Relaxed crystal structures

Cs2KAg3P2 (R-3m), relaxed in r2SCAN+rVV10:
{"group": "R-3m", "cell": {"a": 6.259, "c": 21.171}, "sites": [["Cs", "6c", 0, 0, 0.4072], ["K", "3a", 0, 0, 0], ["Ag", "9d", 0.5, 0, 0.5], ["P", "6c", 0, 0, 0.2443]]}

Cs2P3 (Fmmm), relaxed in r2SCAN+rVV10:
{"group": "Fmmm", "cell": {"a": 9.996, "b": 14.922, "c": 9.389}, "sites": [["Cs", "8f", 0.25, 0.25, 0.25], ["Cs", "8g", 0.2865, 0, 0], ["P", "8h", 0, 0.145, 0], ["P", "16m", 0, 0.072, 0.1977]]}

K5AgP2 (R-3m), relaxed in r2SCAN+rVV10:
{"group": "R-3m", "cell": {"a": 5.565, "c": 26.562}, "sites": [["Ag", "3a", 0, 0, 0], ["P", "6c", 0, 0, 0.0911], ["K", "6c", 0, 0, 0.2167], ["K", "6c", 0, 0, 0.3706], ["K", "3b", 0, 0, 0.5]]}

Cs2KP (F-43m), relaxed in r2SCAN+rVV10:
{"group": "F-43m", "cell": {"a": 8.356}, "sites": [["P", "4a", 0, 0, 0], ["Cs", "4b", 0.5, 0.5, 0.5], ["Cs", "4c", 0.25, 0.25, 0.25], ["K", "4d", 0.75, 0.75, 0.75]]}

Cs2KP (Pmmn), relaxed in r2SCAN+rVV10:
{"group": "Pmmn", "origin": 2, "cell": {"a": 7.707, "b": 5.79, "c": 6.73}, "sites": [["P", "2a", 0.25, 0.25, 0.6774], ["K", "2b", 0.25, 0.75, 0.4041], ["Cs", "4f", 0.0069, 0.25, 0.1852]]}
